Relaxed structures: F-43m HfPdSn(110) on Fd-3m Si(110)

3 cells of HfPdSn(110) on 4 of Si(110), with [1-1-2] along [1-10]; the film is strained by −0.5% and −0.5% in the plane and +0.4% along its normal. The learned potential PET-MAD placed the film on the substrate, for up to three pairs of terminations. DFT then relaxed up to 6 Å on each side of the interface, with the rest of the substrate held and the rest of the film rigid, and the same atoms of each slab alone.

The strained slab of F-43m HfPdSn(110) alone (30 Hf, 30 Pd and 30 Sn atoms), relaxed in r2SCAN+rVV10:
90
Lattice="7.6806 0 0 0 10.862 0 0 0 33.6" pbc="T T F"
Sn 0.681 0.996 6.535
Sn 3.241 4.617 6.535
Sn 5.801 8.237 6.535
Pd 3.353 1.82 6.824
Hf 5.877 2.751 6.848
Pd 5.913 5.441 6.824
Hf 0.757 6.372 6.848
Pd 0.792 9.062 6.824
Hf 3.317 9.992 6.848
Hf 2.085 2.719 8.916
Hf 4.645 6.339 8.916
Hf 7.206 9.96 8.916
Sn 4.644 0.911 8.989
Pd 7.174 1.84 8.98
Sn 7.204 4.532 8.989
Pd 2.053 5.461 8.98
Sn 2.083 8.152 8.989
Pd 4.614 9.081 8.98
Sn 0.788 0.924 11.196
Pd 3.357 1.823 11.2
Hf 5.913 2.73 11.21
Sn 3.348 4.544 11.196
Pd 5.918 5.444 11.2
Hf 0.792 6.351 11.21
Sn 5.909 8.165 11.196
Pd 0.797 9.064 11.2
Hf 3.352 9.972 11.21
Sn 4.632 0.922 13.436
Pd 7.196 1.824 13.438
Hf 2.077 2.728 13.438
Sn 7.192 4.543 13.436
Pd 2.076 5.445 13.438
Hf 4.637 6.349 13.438
Sn 2.072 8.164 13.436
Pd 4.636 9.065 13.438
Hf 7.197 9.97 13.438
Sn 0.792 0.922 15.674
Pd 3.356 1.824 15.676
Hf 5.917 2.728 15.675
Sn 3.352 4.543 15.674
Pd 5.916 5.445 15.676
Hf 0.797 6.349 15.675
Sn 5.912 8.164 15.674
Pd 0.796 9.065 15.676
Hf 3.357 9.97 15.675
Sn 4.632 0.922 17.911
Pd 7.196 1.824 17.914
Hf 2.077 2.728 17.913
Sn 7.192 4.543 17.911
Pd 2.076 5.445 17.914
Hf 4.637 6.349 17.913
Sn 2.072 8.164 17.911
Pd 4.636 9.065 17.914
Hf 7.197 9.97 17.913
Sn 0.792 0.922 20.149
Sn 3.352 4.543 20.149
Sn 5.912 8.164 20.149
Pd 3.356 1.824 20.151
Hf 5.917 2.728 20.151
Pd 5.916 5.445 20.151
Hf 0.797 6.349 20.151
Pd 0.796 9.065 20.151
Hf 3.357 9.97 20.151
Sn 4.632 0.922 22.387
Pd 7.196 1.824 22.389
Hf 2.077 2.728 22.388
Sn 7.192 4.543 22.387
Pd 2.076 5.445 22.389
Hf 4.637 6.349 22.388
Sn 2.072 8.164 22.387
Pd 4.636 9.065 22.389
Hf 7.197 9.97 22.388
Sn 0.805 0.915 24.617
Pd 3.361 1.821 24.598
Sn 3.366 4.535 24.617
Pd 5.921 5.441 24.598
Sn 5.926 8.156 24.617
Pd 0.801 9.062 24.598
Hf 5.924 2.725 24.676
Hf 0.803 6.345 24.676
Hf 3.364 9.966 24.676
Pd 7.186 1.832 26.784
Hf 2.061 2.743 26.753
Pd 2.066 5.452 26.784
Hf 4.621 6.364 26.753
Pd 4.626 9.073 26.784
Hf 7.181 9.985 26.753
Sn 4.552 0.979 27.061
Sn 7.112 4.599 27.061
Sn 1.992 8.22 27.061
